Relaxed point defects in LaSr3Al8 (Pmma)

Each is one defect in a periodic cell, named by the atoms that it adds and removes. Nearby atoms may have rearranged, and its site needn't be the most stable one. Unless it was free, the lattice is the bulk crystal's, which may come from another functional.

One interstitial N atom (Al32La4NSr12, net moment 1.6 μB), relaxed in r2SCAN with the lattice free:
49
Lattice="0.039 -15.6316 8.0378 4.7804 -15.6316 0.0234 0 31.2633 0.0001" pbc="T T T"
Al 1.192 -2.368 0.699
Al 1.142 2.321 0.692
Al 1.196 5.26 0.699
Al 1.199 10.337 0.711
Al 1.211 13.216 0.705
Al 1.201 20.908 0.718
Al 1.196 25.984 0.706
Al 1.388 18.038 0.846
Sr 3.599 -7.824 1.618
La 3.616 0.087 1.555
Sr 3.597 7.814 1.614
La 3.674 15.606 1.679
Sr 3.582 -3.903 2.408
Sr 3.589 3.865 2.359
Sr 3.599 11.723 2.426
Sr 3.625 -11.727 2.456
Al 1.205 -9.239 3.3
Al 1.214 -6.386 3.301
Al 1.224 -1.397 3.331
Al 1.225 1.406 3.335
Al 1.217 6.355 3.306
Al 1.21 9.232 3.303
Al 1.205 14.224 3.278
Al 1.241 17.008 3.359
Al 3.581 -14.255 4.687
Al 3.617 -9.239 4.745
Al 3.609 -6.386 4.745
Al 3.598 -1.397 4.714
Al 3.597 1.406 4.711
Al 3.605 6.355 4.74
Al 3.612 9.232 4.742
Al 3.617 -17.039 4.767
Sr 1.197 -11.727 5.59
Sr 1.24 -3.903 5.637
Sr 1.223 11.723 5.62
Sr 1.233 3.865 5.686
La 1.149 -15.658 6.367
Sr 1.224 -7.824 6.427
Sr 1.225 7.814 6.431
La 1.207 0.087 6.491
Al 3.435 -13.225 7.2
Al 3.624 -20.926 7.334
Al 3.612 -18.048 7.341
Al 3.621 -10.355 7.327
Al 3.626 -5.28 7.34
Al 3.631 -2.368 7.347
Al 3.627 5.26 7.346
Al 3.68 2.321 7.354
N 0.041 1.529 8.03
